Relaxed structures from a DFT study of a vacancy of Se beside a vacancy of Se across the layer in free-standing monolayer GeSe (puckered)

They can include metastable forms and reference structures, such as a clean host or a free molecule. Learned potentials proposed many of the starting structures, and made any amorphous part.

A slab (Ge50Se48, charge +1, net moment 1 μB), relaxed in HSE06:
98
Lattice="18.9911 0 0 0 23.0254 0 0 0 19" pbc="T T F"
Ge 0.143 22.857 7.888
Se 1.902 21.099 8.131
Ge 3.675 22.96 8.077
Ge 18.968 18.256 8.219
Ge 7.522 0.089 8.276
Se 5.595 3.121 8.348
Ge 3.808 18.307 8.258
Ge 7.583 18.421 8.319
Ge 15.191 18.37 8.307
Ge 11.384 18.465 8.345
Ge 11.408 0.092 8.357
Ge 15.277 0.098 8.375
Ge 11.469 4.574 8.441
Ge 7.671 4.68 8.414
Ge 3.924 5.049 8.43
Ge 3.708 9.138 8.429
Ge 7.637 9.075 8.438
Ge 3.821 13.719 8.367
Ge 7.621 13.686 8.374
Ge 11.374 13.673 8.382
Ge 15.146 13.744 8.402
Ge 18.974 13.749 8.384
Se 1.911 16.564 8.405
Se 17.038 16.563 8.436
Se 5.619 21.357 8.399
Se 9.453 21.415 8.428
Se 13.356 21.403 8.441
Se 17.187 21.372 8.426
Se 17.337 2.836 8.486
Se 9.51 2.878 8.473
Se 13.411 2.852 8.515
Ge 15.321 4.598 8.48
Se 5.605 7.296 8.453
Se 9.532 7.364 8.549
Ge 11.472 9.09 8.476
Ge 15.236 9.104 8.483
Ge 18.939 9.204 8.498
Se 9.491 11.907 8.54
Se 1.898 12.01 8.518
Se 5.722 11.971 8.534
Se 17.057 12.034 8.55
Se 5.73 16.628 8.466
Se 9.497 16.728 8.509
Se 13.262 16.705 8.515
Se 13.361 7.333 8.612
Se 1.811 7.454 8.648
Se 13.271 11.969 8.567
Se 17.128 7.393 8.65
Ge 0.644 3.864 8.87
Ge 0.866 1.45 9.773
Se 3.239 0.739 10.454
Ge 1.847 20.691 10.644
Se 7.381 0.684 10.714
Ge 5.371 2.392 10.743
Se 0.014 18.892 10.653
Se 3.75 18.987 10.698
Se 15.243 19.057 10.747
Se 11.397 0.59 10.826
Ge 17.444 2.118 10.847
Se 3.821 14.334 10.81
Se 7.62 14.344 10.811
Se 11.362 14.344 10.816
Se 18.987 14.345 10.83
Se 15.146 14.36 10.849
Se 7.541 19.093 10.755
Se 11.383 19.132 10.776
Se 15.36 0.57 10.853
Ge 9.417 2.303 10.921
Se 15.289 5.016 10.947
Se 3.727 5.132 10.901
Se 7.571 5.092 10.902
Se 11.427 5.055 10.918
Se 7.565 9.581 10.877
Se 11.407 9.639 10.929
Se 3.798 9.718 10.877
Se 15.2 9.73 10.928
Se 18.972 9.805 10.941
Ge 1.913 16.072 10.886
Ge 5.718 16.07 10.924
Ge 17.072 16.081 10.911
Ge 17.196 20.694 10.876
Ge 5.608 20.769 10.859
Ge 9.451 20.841 10.883
Ge 13.333 20.818 10.889
Ge 13.376 2.275 10.971
Se 0.073 5.042 11.042
Ge 5.682 6.843 10.964
Ge 9.528 6.808 11.022
Ge 9.486 11.336 10.998
Ge 5.711 11.41 10.988
Ge 13.289 11.433 11.031
Ge 1.911 11.503 10.988
Ge 17.059 11.521 11.022
Ge 9.488 16.097 10.955
Ge 13.25 16.089 10.965
Ge 13.364 6.76 11.068
Ge 17.171 6.767 11.088
Ge 1.842 6.883 11.112

A slab (Ge50Se48), relaxed in HSE06:
98
Lattice="18.9911 0 0 0 23.0254 0 0 0 19" pbc="T T F"
Ge 0.182 22.851 7.775
Se 1.915 21.053 8.134
Ge 18.968 18.27 8.208
Ge 15.35 0.056 8.339
Ge 3.838 13.743 8.341
Ge 7.647 13.709 8.345
Ge 11.406 13.682 8.341
Ge 3.819 18.337 8.266
Ge 15.202 18.404 8.274
Ge 7.59 18.452 8.314
Ge 11.394 18.497 8.318
Ge 3.61 22.993 8.289
Ge 7.502 0.134 8.354
Ge 11.43 0.112 8.361
Ge 7.414 4.491 8.417
Ge 3.325 4.729 8.443
Ge 11.431 8.979 8.416
Ge 7.611 9.054 8.406
Ge 15.149 13.718 8.35
Ge 18.98 13.758 8.351
Se 1.93 16.575 8.366
Se 17.029 16.567 8.372
Se 17.224 21.317 8.409
Se 5.605 21.395 8.411
Se 13.375 21.404 8.401
Se 9.46 21.452 8.418
Se 9.447 2.83 8.48
Se 5.343 2.882 8.468
Se 13.471 2.858 8.543
Ge 11.448 4.523 8.463
Ge 15.447 4.565 8.545
Se 9.494 7.273 8.544
Se 5.666 7.363 8.541
Ge 15.261 9.021 8.457
Ge 3.767 9.123 8.459
Ge 18.984 9.137 8.485
Se 9.523 11.946 8.512
Se 13.279 11.94 8.526
Se 1.912 12.034 8.489
Se 5.743 11.993 8.488
Se 17.072 12.02 8.502
Se 5.746 16.649 8.455
Se 13.27 16.734 8.457
Se 9.504 16.751 8.464
Se 17.598 2.897 8.616
Se 13.371 7.255 8.57
Se 17.174 7.328 8.668
Se 1.876 7.411 8.74
Ge 0.973 3.518 9.327
Ge 0.701 1.138 9.987
Se 18.985 18.823 10.644
Ge 1.813 20.662 10.618
Se 3.211 0.5 10.717
Se 3.753 18.995 10.707
Se 7.559 19.11 10.743
Se 11.4 19.138 10.746
Se 15.244 19.051 10.716
Se 15.416 0.521 10.805
Se 7.403 0.619 10.81
Se 11.433 0.578 10.829
Se 7.609 9.658 10.849
Se 3.836 14.346 10.781
Se 7.645 14.357 10.782
Se 11.391 14.379 10.766
Se 15.147 14.356 10.782
Se 18.984 14.366 10.787
Ge 1.917 16.09 10.839
Ge 17.061 16.097 10.84
Ge 17.207 20.68 10.841
Ge 13.354 20.83 10.845
Ge 5.27 2.224 10.867
Ge 9.422 2.272 10.927
Se 7.511 5.003 10.88
Se 11.42 5.015 10.929
Se 3.707 5.132 10.876
Se 11.411 9.591 10.854
Se 15.213 9.686 10.886
Se 0.006 9.809 10.902
Se 3.827 9.787 10.884
Ge 5.755 11.471 10.948
Ge 5.737 16.079 10.902
Ge 9.513 16.121 10.903
Ge 13.277 16.113 10.9
Ge 5.612 20.79 10.853
Ge 9.471 20.858 10.86
Ge 13.461 2.22 10.981
Ge 17.471 2.175 11.046
Se 15.316 5.034 10.997
Ge 9.469 6.717 11
Ge 5.677 6.804 10.987
Ge 13.351 6.75 11.036
Ge 9.53 11.354 10.963
Ge 13.282 11.372 10.978
Ge 1.923 11.539 10.955
Ge 17.065 11.497 10.966
Ge 17.224 6.733 11.118
Se 0.175 5.036 11.2
Ge 1.904 6.888 11.225

A slab (Ge50Se48), relaxed in HSE06:
98
Lattice="18.9911 0 0 0 23.0254 0 0 0 19" pbc="T T F"
Ge 0.179 22.877 7.758
Se 1.912 21.081 8.117
Ge 18.962 18.297 8.208
Ge 3.602 0.005 8.284
Ge 15.347 0.09 8.329
Ge 7.497 0.167 8.343
Ge 3.814 18.364 8.271
Ge 15.195 18.427 8.273
Ge 7.584 18.48 8.318
Ge 11.388 18.524 8.322
Ge 11.425 0.147 8.352
Ge 7.403 4.526 8.413
Ge 3.313 4.763 8.427
Ge 11.427 9.014 8.431
Ge 7.605 9.093 8.42
Ge 7.644 13.742 8.367
Ge 11.401 13.714 8.366
Ge 3.833 13.777 8.361
Ge 15.142 13.75 8.372
Ge 18.973 13.791 8.37
Se 1.924 16.605 8.379
Se 17.024 16.593 8.383
Se 17.22 21.349 8.402
Se 5.597 21.432 8.406
Se 13.369 21.439 8.397
Se 9.456 21.484 8.411
Se 5.335 2.913 8.464
Se 9.44 2.868 8.474
Se 13.465 2.9 8.533
Ge 11.439 4.563 8.461
Ge 15.441 4.606 8.547
Se 9.488 7.312 8.55
Se 5.66 7.402 8.546
Ge 15.257 9.055 8.472
Ge 3.759 9.16 8.473
Ge 18.981 9.173 8.5
Se 5.739 12.027 8.509
Se 9.519 11.978 8.538
Se 1.906 12.069 8.509
Se 17.066 12.053 8.524
Se 5.74 16.677 8.471
Se 9.498 16.78 8.478
Se 13.263 16.759 8.468
Se 17.597 2.936 8.606
Se 13.367 7.288 8.58
Se 13.273 11.973 8.551
Se 17.17 7.362 8.676
Se 1.87 7.446 8.759
Ge 0.969 3.563 9.324
Ge 0.702 1.178 9.966
Se 18.979 18.859 10.642
Ge 1.804 20.703 10.604
Se 3.199 0.532 10.711
Se 3.744 19.037 10.707
Se 15.237 19.085 10.712
Se 7.552 19.151 10.744
Se 11.395 19.176 10.747
Se 11.428 0.617 10.819
Se 15.414 0.563 10.793
Se 7.399 0.652 10.799
Se 3.83 14.381 10.802
Se 7.64 14.392 10.804
Se 11.385 14.416 10.789
Se 15.142 14.393 10.802
Se 18.978 14.402 10.806
Ge 17.2 20.713 10.838
Ge 5.605 20.832 10.849
Ge 13.35 20.867 10.841
Ge 5.265 2.255 10.862
Ge 9.417 2.309 10.92
Se 7.503 5.034 10.876
Se 11.413 5.043 10.929
Se 3.701 5.159 10.862
Se 11.407 9.617 10.872
Se 7.602 9.688 10.866
Se 15.209 9.714 10.903
Se 0.001 9.84 10.919
Se 3.822 9.818 10.899
Ge 1.911 16.125 10.855
Ge 5.731 16.115 10.919
Ge 17.055 16.133 10.853
Ge 9.507 16.158 10.919
Ge 13.271 16.151 10.914
Ge 9.466 20.898 10.854
Ge 17.476 2.212 11.034
Ge 13.457 2.258 10.97
Se 15.311 5.059 11.001
Ge 9.461 6.746 11.004
Ge 5.666 6.832 10.988
Ge 13.345 6.775 11.044
Ge 9.526 11.381 10.987
Ge 13.276 11.398 11.001
Ge 5.75 11.501 10.968
Ge 17.06 11.526 10.987
Ge 1.917 11.569 10.975
Ge 17.222 6.755 11.124
Se 0.172 5.059 11.215
Ge 1.902 6.91 11.242

A slab (Ge50Se48, charge -1, net moment 1 μB), relaxed in HSE06:
98
Lattice="18.9911 0 0 0 23.0254 0 0 0 19" pbc="T T F"
Ge 0.048 22.868 7.736
Ge 18.986 18.322 8.106
Se 17.105 21.294 8.143
Ge 18.977 13.739 8.25
Ge 3.783 18.307 8.17
Ge 7.559 18.333 8.201
Ge 15.193 18.476 8.211
Se 1.9 21.188 8.211
Ge 3.737 22.987 8.193
Ge 3.819 13.726 8.273
Ge 7.639 13.77 8.314
Ge 11.443 13.777 8.295
Ge 15.178 13.753 8.258
Se 1.895 16.567 8.262
Se 5.67 16.575 8.33
Se 9.475 16.636 8.315
Se 17.044 16.657 8.282
Se 13.302 16.756 8.349
Ge 11.364 18.467 8.268
Se 9.395 21.249 8.342
Se 5.638 21.262 8.293
Se 13.218 21.252 8.265
Ge 7.527 23.002 8.313
Ge 11.315 22.969 8.287
Ge 15.17 0.036 8.359
Se 17.228 2.528 8.44
Ge 0.52 3.662 8.391
Ge 11.467 9.017 8.403
Ge 15.248 9.025 8.369
Ge 0.045 9.11 8.381
Ge 7.655 9.113 8.42
Ge 3.835 9.195 8.435
Se 1.894 12.011 8.408
Se 5.743 12.014 8.441
Se 9.557 12.049 8.444
Se 17.072 12.021 8.406
Ge 15.35 4.33 8.515
Ge 11.428 4.488 8.519
Se 17.157 7.332 8.515
Se 13.305 12.012 8.456
Se 13.338 2.729 8.594
Se 9.42 2.86 8.594
Ge 7.501 4.618 8.573
Se 9.537 7.339 8.606
Se 13.366 7.275 8.572
Se 5.726 7.442 8.622
Se 1.981 7.455 8.603
Se 5.541 2.928 8.703
Ge 3.396 4.273 9.074
Ge 18.845 1.251 9.901
Se 18.985 18.901 10.534
Se 3.577 0.471 10.632
Se 0.195 4.941 10.599
Se 3.734 18.928 10.62
Se 7.506 18.922 10.644
Ge 17.199 20.802 10.602
Ge 1.943 2.586 10.673
Se 3.783 14.335 10.71
Se 7.623 14.38 10.747
Se 15.181 14.414 10.684
Se 18.962 14.379 10.681
Se 11.427 14.454 10.722
Ge 1.885 16.091 10.735
Ge 17.078 16.138 10.745
Se 11.357 18.964 10.694
Se 15.272 19.13 10.651
Ge 1.838 20.655 10.665
Ge 5.625 20.665 10.741
Ge 13.366 20.898 10.744
Se 15.158 0.198 10.822
Se 7.501 0.412 10.797
Se 11.3 0.383 10.775
Se 11.454 9.716 10.819
Se 15.238 9.708 10.795
Se 7.67 9.814 10.844
Se 18.984 9.797 10.804
Ge 5.689 16.073 10.796
Ge 9.511 16.178 10.778
Ge 13.313 16.188 10.795
Ge 9.449 20.634 10.796
Se 15.315 4.965 10.927
Ge 17.266 6.633 10.917
Se 3.818 9.826 10.867
Ge 13.348 11.439 10.908
Ge 1.885 11.537 10.881
Ge 5.747 11.546 10.909
Ge 9.589 11.504 10.899
Ge 17.083 11.498 10.869
Ge 13.361 1.945 11.014
Ge 5.531 2.065 11.048
Ge 9.424 2.128 10.995
Se 11.456 5.04 10.968
Se 7.599 5.171 11.02
Ge 13.414 6.718 11.033
Ge 9.572 6.809 11.074
Ge 1.828 6.881 11.055
Ge 5.806 7.054 11.104
Se 3.886 5.402 11.264

A slab (Ge50Se48, charge -1, net moment 1 μB), relaxed in HSE06:
98
Lattice="18.9911 0 0 0 23.0254 0 0 0 19" pbc="T T F"
Ge 0.087 22.838 7.716
Ge 15.207 18.42 8.331
Ge 18.985 18.36 8.29
Se 17.116 21.35 8.348
Ge 15.204 0.083 8.408
Ge 0.011 13.775 8.422
Ge 15.191 13.761 8.41
Se 17.071 16.635 8.435
Ge 3.797 18.422 8.414
Ge 11.385 18.436 8.424
Se 1.92 21.216 8.358
Se 16.997 2.564 8.48
Ge 15.226 4.462 8.491
Ge 0.066 9.118 8.525
Ge 11.408 9.103 8.507
Ge 15.272 9.068 8.477
Ge 3.818 13.785 8.462
Ge 7.618 13.807 8.489
Ge 11.426 13.793 8.459
Se 1.917 16.655 8.476
Se 9.487 16.676 8.516
Se 13.311 16.71 8.497
Ge 7.575 18.428 8.453
Se 9.458 21.25 8.549
Se 5.66 21.308 8.485
Se 13.255 21.252 8.488
Ge 7.572 23.015 8.505
Ge 11.364 22.964 8.451
Ge 3.747 0.044 8.556
Ge 11.338 4.549 8.594
Se 17.183 7.349 8.614
Se 13.33 7.369 8.607
Ge 3.813 9.167 8.587
Ge 7.613 9.167 8.579
Se 13.301 12.023 8.584
Se 17.102 12.046 8.553
Se 1.916 12.054 8.587
Se 5.729 12.062 8.614
Se 9.526 12.076 8.609
Se 5.678 16.679 8.576
Se 9.413 2.843 8.713
Se 13.249 2.822 8.657
Ge 7.446 4.52 8.669
Se 9.493 7.403 8.704
Se 5.529 2.811 8.841
Ge 3.656 4.623 8.81
Se 1.957 7.426 8.801
Se 5.723 7.458 8.77
Ge 1.298 3.518 9.273
Ge 0.055 1.414 9.73
Se 18.954 18.941 10.715
Se 15.196 14.393 10.841
Se 15.265 19.066 10.774
Ge 1.795 20.774 10.818
Ge 17.164 20.781 10.803
Se 15.182 0.367 10.912
Se 11.368 0.463 10.93
Se 15.276 5.06 10.929
Se 11.439 9.728 10.944
Se 15.24 9.711 10.913
Se 3.787 14.391 10.902
Se 7.612 14.411 10.929
Se 11.426 14.441 10.891
Se 18.982 14.403 10.856
Ge 1.886 16.137 10.94
Ge 17.082 16.141 10.903
Se 11.391 18.929 10.877
Se 7.532 18.993 10.883
Se 3.706 19.075 10.857
Ge 13.291 20.724 10.92
Se 3.658 0.315 10.994
Se 7.569 0.425 10.985
Ge 16.987 2.256 10.97
Se 0.257 4.975 11.025
Se 11.431 5.123 11.039
Ge 17.268 6.668 11.019
Se 0.002 9.793 10.951
Se 3.822 9.839 11.015
Se 7.645 9.83 11.012
Ge 13.345 11.445 11.031
Ge 17.093 11.496 11.012
Ge 5.695 16.125 11.023
Ge 9.513 16.181 10.971
Ge 13.327 16.158 10.952
Ge 9.464 20.658 11.002
Ge 5.594 20.844 10.955
Ge 13.309 2.129 11.09
Ge 9.444 2.17 11.134
Se 7.594 5.146 11.107
Ge 13.376 6.826 11.061
Ge 1.893 11.54 11.053
Ge 9.571 11.514 11.064
Ge 5.731 11.566 11.079
Ge 5.493 2.003 11.235
Se 3.865 5.266 11.22
Ge 9.516 6.844 11.165
Ge 5.771 6.96 11.242
Ge 1.909 6.884 11.284

A slab (Ge50Se48, charge -1, net moment 1 μB), relaxed in HSE06:
98
Lattice="18.9911 0 0 0 23.0254 0 0 0 19" pbc="T T F"
Ge 0.152 22.811 7.764
Se 1.921 21.06 8.206
Ge 3.61 23.004 8.329
Ge 3.809 18.344 8.426
Ge 18.96 18.308 8.351
Ge 7.497 0.086 8.533
Ge 15.307 0.083 8.543
Ge 15.338 4.39 8.536
Ge 3.83 13.773 8.544
Ge 18.977 13.785 8.527
Se 1.914 16.598 8.526
Se 17.018 16.621 8.546
Ge 7.563 18.455 8.529
Ge 15.191 18.47 8.475
Se 17.185 21.327 8.511
Ge 11.383 0.031 8.555
Se 17.23 2.663 8.574
Se 5.494 2.882 8.589
Ge 7.498 4.524 8.593
Ge 11.431 4.473 8.616
Ge 3.575 4.686 8.629
Ge 11.443 9.048 8.62
Ge 0.013 9.134 8.592
Ge 7.643 9.129 8.63
Ge 15.254 9.053 8.591
Ge 3.811 9.17 8.615
Ge 7.643 13.779 8.589
Ge 11.414 13.775 8.581
Ge 15.156 13.777 8.551
Ge 11.371 18.54 8.567
Se 13.31 21.345 8.576
Se 5.594 21.377 8.561
Se 9.415 21.366 8.616
Se 13.341 2.733 8.683
Se 9.444 2.804 8.673
Se 13.35 7.319 8.735
Se 5.721 7.437 8.743
Se 17.162 7.355 8.725
Se 5.749 12.045 8.701
Se 9.538 12.041 8.74
Se 13.279 12.023 8.733
Se 1.906 12.062 8.667
Se 17.067 12.063 8.678
Se 5.722 16.644 8.652
Se 9.483 16.766 8.678
Se 13.266 16.788 8.663
Ge 0.859 3.727 8.813
Se 9.517 7.347 8.759
Se 1.929 7.443 8.78
Ge 0.728 1.358 9.746
Se 3.144 0.617 10.701
Ge 1.799 20.742 10.701
Se 0 18.894 10.771
Se 3.71 19.033 10.852
Se 15.258 19.11 10.912
Se 15.346 0.435 11.012
Se 11.369 0.506 11.025
Se 7.382 0.588 10.984
Ge 5.244 2.229 10.972
Ge 17.555 2.175 10.985
Se 0.182 4.956 11.018
Se 15.319 4.951 10.993
Se 15.227 9.702 11.029
Se 0.002 9.784 11.027
Se 3.803 14.374 10.981
Se 7.626 14.404 11.027
Se 15.162 14.421 10.98
Se 18.975 14.408 10.958
Se 11.402 14.457 11.008
Ge 1.896 16.131 11.002
Ge 17.07 16.155 11.012
Se 7.497 19.097 10.959
Se 11.367 19.122 10.999
Ge 5.573 20.804 11.005
Ge 17.211 20.763 10.95
Ge 13.339 20.866 11.023
Ge 13.424 2.136 11.135
Ge 9.398 2.225 11.117
Se 7.557 5.043 11.058
Se 11.444 5.007 11.073
Se 3.82 5.181 11.067
Ge 17.256 6.632 11.142
Se 7.638 9.748 11.073
Se 11.432 9.667 11.059
Se 3.821 9.797 11.054
Ge 1.901 11.52 11.126
Ge 17.084 11.483 11.131
Ge 5.701 16.111 11.102
Ge 9.5 16.182 11.12
Ge 13.296 16.187 11.104
Ge 9.431 20.832 11.067
Ge 9.518 6.724 11.197
Ge 13.418 6.691 11.172
Ge 1.877 6.821 11.236
Ge 5.736 6.87 11.197
Ge 9.56 11.439 11.185
Ge 13.321 11.408 11.174
Ge 5.739 11.505 11.156

A slab (Ge50Se48), relaxed in HSE06:
98
Lattice="18.9911 0 0 0 23.0254 0 0 0 19" pbc="T T F"
Ge 0.026 22.681 7.599
Ge 18.979 18.263 8.139
Ge 3.729 22.974 8.14
Ge 3.786 18.251 8.183
Ge 7.56 18.323 8.23
Ge 15.182 18.419 8.232
Se 1.906 21.145 8.189
Se 17.077 21.241 8.189
Ge 7.516 0.007 8.3
Ge 15.141 0.034 8.342
Ge 0.438 4.006 8.271
Ge 15.172 13.723 8.33
Ge 18.976 13.718 8.329
Se 1.894 16.521 8.318
Se 17.037 16.609 8.338
Ge 11.359 18.441 8.283
Se 5.63 21.274 8.293
Se 9.393 21.294 8.346
Se 13.218 21.274 8.286
Ge 11.318 23.009 8.295
Ge 3.826 13.711 8.35
Ge 7.647 13.736 8.379
Ge 11.44 13.735 8.356
Se 5.685 16.55 8.39
Se 9.475 16.634 8.39
Se 13.283 16.721 8.411
Se 17.287 2.732 8.476
Ge 11.463 9.015 8.482
Ge 15.248 9.037 8.454
Ge 0.049 9.149 8.489
Ge 7.645 9.116 8.511
Ge 3.848 9.224 8.543
Se 1.9 11.996 8.502
Se 5.749 11.996 8.532
Se 9.557 12.004 8.521
Se 13.303 11.977 8.54
Se 17.071 11.997 8.495
Se 13.337 2.826 8.637
Se 9.412 2.904 8.639
Ge 15.243 4.507 8.624
Ge 11.398 4.559 8.586
Se 13.377 7.257 8.638
Se 17.17 7.353 8.597
Ge 7.527 4.688 8.652
Se 9.528 7.343 8.685
Se 5.709 7.437 8.726
Se 1.99 7.488 8.707
Se 5.528 3.014 8.755
Ge 3.478 4.45 9.149
Ge 0.065 1.4 9.483
Ge 1.971 2.61 10.41
Se 3.525 0.522 10.582
Se 0.219 4.962 10.636
Se 3.729 18.929 10.625
Se 18.98 18.876 10.569
Se 7.504 18.97 10.666
Se 11.357 19.021 10.703
Se 15.245 19.105 10.671
Ge 1.825 20.623 10.675
Ge 5.612 20.683 10.749
Ge 17.173 20.752 10.665
Se 15.197 0.266 10.785
Se 7.475 0.442 10.789
Se 11.315 0.415 10.783
Se 3.795 14.329 10.788
Se 7.632 14.366 10.814
Se 11.416 14.426 10.785
Se 15.171 14.396 10.758
Se 18.961 14.365 10.762
Ge 1.887 16.076 10.803
Ge 17.068 16.117 10.813
Ge 9.443 20.693 10.806
Ge 13.335 20.882 10.766
Se 11.46 9.681 10.905
Se 15.24 9.686 10.887
Se 7.669 9.797 10.94
Se 18.987 9.804 10.916
Ge 5.701 16.065 10.864
Ge 9.51 16.154 10.856
Ge 13.3 16.161 10.865
Ge 13.388 1.974 11.046
Ge 9.426 2.148 11.031
Se 15.306 5.009 11.04
Se 11.445 5.055 11.048
Ge 17.275 6.668 11
Se 3.823 9.833 10.978
Ge 13.346 11.417 10.998
Ge 5.758 11.548 11.008
Ge 9.596 11.478 10.982
Ge 17.073 11.496 10.964
Ge 1.89 11.552 10.982
Ge 5.526 2.085 11.083
Se 7.604 5.178 11.109
Ge 13.38 6.759 11.116
Ge 9.571 6.829 11.164
Ge 1.831 6.916 11.16
Ge 5.829 7.075 11.214
Se 3.897 5.423 11.401

A slab (Ge50Se48, charge -2), relaxed in HSE06:
98
Lattice="18.9911 0 0 0 23.0254 0 0 0 19" pbc="T T F"
Ge 0.28 22.808 7.739
Ge 1.425 3.661 7.926
Ge 3.783 4.767 8.237
Se 1.98 21.003 8.223
Ge 3.727 22.874 8.21
Se 5.568 2.819 8.333
Ge 15.283 4.112 8.416
Ge 7.498 4.492 8.362
Se 17.069 7.464 8.428
Se 9.425 2.77 8.546
Ge 11.412 4.401 8.488
Ge 15.154 9.15 8.513
Ge 18.987 9.202 8.484
Ge 3.781 18.231 8.514
Ge 18.958 18.309 8.482
Se 5.634 21.196 8.545
Ge 11.295 22.749 8.52
Ge 7.53 22.896 8.455
Se 13.302 7.374 8.619
Se 1.931 7.531 8.631
Ge 11.419 9.13 8.597
Ge 3.816 9.292 8.593
Ge 7.657 9.295 8.649
Ge 18.928 13.783 8.635
Ge 7.518 18.258 8.605
Se 13.171 21.066 8.639
Ge 15.468 0.258 8.697
Se 17.095 2.327 8.701
Se 13.219 2.579 8.652
Se 9.495 7.459 8.678
Se 5.758 7.61 8.658
Se 1.832 12.043 8.711
Se 17.014 12.082 8.749
Ge 3.777 13.755 8.653
Ge 15.14 13.842 8.695
Se 1.851 16.552 8.666
Se 9.447 16.632 8.726
Se 17.023 16.671 8.737
Ge 15.239 18.595 8.682
Se 9.334 21.087 8.705
Se 17.309 21.486 8.714
Se 5.717 12.072 8.754
Se 9.565 12.177 8.845
Ge 7.626 13.886 8.763
Ge 11.428 13.918 8.758
Se 5.626 16.48 8.76
Se 13.345 16.903 8.833
Ge 11.416 18.646 8.796
Se 13.267 12.113 8.858
Ge 1.186 1.594 9.345
Se 0.226 4.857 10.03
Se 3.301 0.669 10.537
Ge 5.344 2.284 10.747
Se 3.833 5.155 10.746
Ge 17.323 6.509 10.716
Ge 1.859 20.768 10.728
Se 15.312 4.927 10.789
Se 7.522 5.054 10.835
Se 7.351 0.562 10.853
Ge 18.347 2.485 10.895
Se 11.408 5.022 10.926
Se 0.049 18.968 10.887
Se 3.692 18.989 10.92
Se 11.189 0.4 10.964
Ge 9.329 2.195 10.993
Ge 1.829 6.631 10.989
Ge 13.405 6.672 11.026
Se 15.201 9.624 10.991
Se 18.934 9.679 10.956
Se 7.397 18.894 11.045
Ge 5.584 20.693 11.011
Se 15.036 0.249 11.144
Ge 13.198 2.003 11.127
Ge 9.47 6.721 11.075
Ge 5.7 6.867 11.06
Se 11.42 9.667 11.061
Se 3.782 9.768 11.057
Se 7.651 9.821 11.115
Ge 1.83 11.436 11.148
Se 3.712 14.261 11.109
Se 18.933 14.35 11.084
Se 15.17 14.452 11.13
Ge 1.857 16.044 11.141
Se 15.349 19.275 11.11
Ge 17.327 20.87 11.136
Ge 13.435 21.064 11.099
Ge 17.058 11.388 11.166
Ge 5.701 11.529 11.196
Se 7.577 14.358 11.207
Se 11.434 14.573 11.186
Ge 5.635 16.004 11.227
Ge 17.082 16.146 11.183
Ge 9.498 16.298 11.182
Se 11.234 18.902 11.239
Ge 9.357 20.586 11.19
Ge 13.325 11.359 11.253
Ge 9.579 11.491 11.26
Ge 13.331 16.284 11.261

A slab (Ge50Se48, charge -2), relaxed in HSE06:
98
Lattice="18.9911 0 0 0 23.0254 0 0 0 19" pbc="T T F"
Ge 0.062 0.079 7.923
Ge 0.01 18.381 7.947
Se 17.14 21.377 7.943
Ge 7.564 18.333 8.048
Ge 3.774 22.964 8.019
Ge 3.808 13.759 8.107
Ge 7.634 13.819 8.148
Ge 11.451 13.828 8.126
Ge 15.19 13.792 8.083
Ge 18.976 13.772 8.081
Se 1.893 16.61 8.108
Se 9.481 16.626 8.121
Se 17.058 16.716 8.123
Ge 3.778 18.363 8.065
Ge 11.378 18.492 8.126
Ge 15.212 18.552 8.081
Se 5.666 21.194 8.128
Se 13.216 21.225 8.08
Se 1.893 21.252 8.126
Ge 7.538 22.939 8.146
Ge 11.313 22.915 8.104
Ge 15.222 0.069 8.195
Ge 11.47 9.044 8.219
Ge 15.26 9.027 8.188
Ge 0.044 9.106 8.203
Ge 7.643 9.135 8.24
Se 1.886 12.04 8.231
Se 17.075 12.053 8.226
Se 5.653 16.598 8.159
Se 13.332 16.799 8.17
Se 9.403 21.188 8.19
Se 17.154 2.405 8.297
Ge 15.375 4.24 8.272
Ge 11.419 4.467 8.317
Se 17.162 7.334 8.342
Ge 3.818 9.199 8.255
Se 5.733 12.049 8.256
Se 9.56 12.1 8.258
Se 13.314 12.054 8.269
Se 13.304 2.694 8.391
Se 9.407 2.857 8.401
Ge 0.559 3.463 8.385
Ge 7.471 4.602 8.373
Se 13.363 7.303 8.385
Se 9.534 7.372 8.417
Se 1.972 7.457 8.43
Se 5.72 7.465 8.442
Se 5.537 2.913 8.513
Ge 3.346 4.233 8.884
Ge 18.549 1.315 10.212
Se 3.661 0.453 10.44
Se -0.001 18.97 10.364
Ge 17.237 20.904 10.378
Se 0.197 4.936 10.481
Se 3.769 14.361 10.542
Se 18.959 14.404 10.511
Se 11.449 14.49 10.55
Se 15.197 14.45 10.505
Se 3.75 18.918 10.518
Se 7.515 18.877 10.499
Se 15.302 19.182 10.511
Ge 1.861 20.71 10.541
Se 7.527 0.391 10.618
Se 11.283 0.371 10.588
Ge 1.973 2.547 10.595
Se 15.235 9.733 10.607
Se 11.452 9.758 10.629
Se 18.978 9.814 10.623
Se 7.619 14.401 10.577
Ge 1.878 16.122 10.57
Ge 5.684 16.099 10.62
Ge 9.524 16.216 10.583
Ge 13.332 16.235 10.61
Ge 17.088 16.177 10.574
Se 11.354 18.905 10.556
Ge 5.642 20.644 10.583
Ge 9.461 20.577 10.647
Ge 13.403 20.942 10.563
Se 15.107 0.162 10.671
Se 15.314 4.933 10.69
Ge 17.261 6.599 10.741
Se 3.814 9.85 10.683
Se 7.668 9.851 10.658
Ge 9.586 11.544 10.708
Ge 13.353 11.47 10.714
Ge 17.082 11.516 10.685
Ge 1.877 11.551 10.699
Ge 5.739 11.577 10.718
Ge 13.318 1.941 10.814
Ge 5.553 2.065 10.85
Ge 9.415 2.114 10.799
Se 11.452 5.047 10.761
Se 7.593 5.185 10.818
Ge 13.439 6.693 10.832
Ge 9.567 6.815 10.876
Ge 1.823 6.874 10.885
Ge 5.778 7.044 10.921
Se 3.866 5.389 11.077
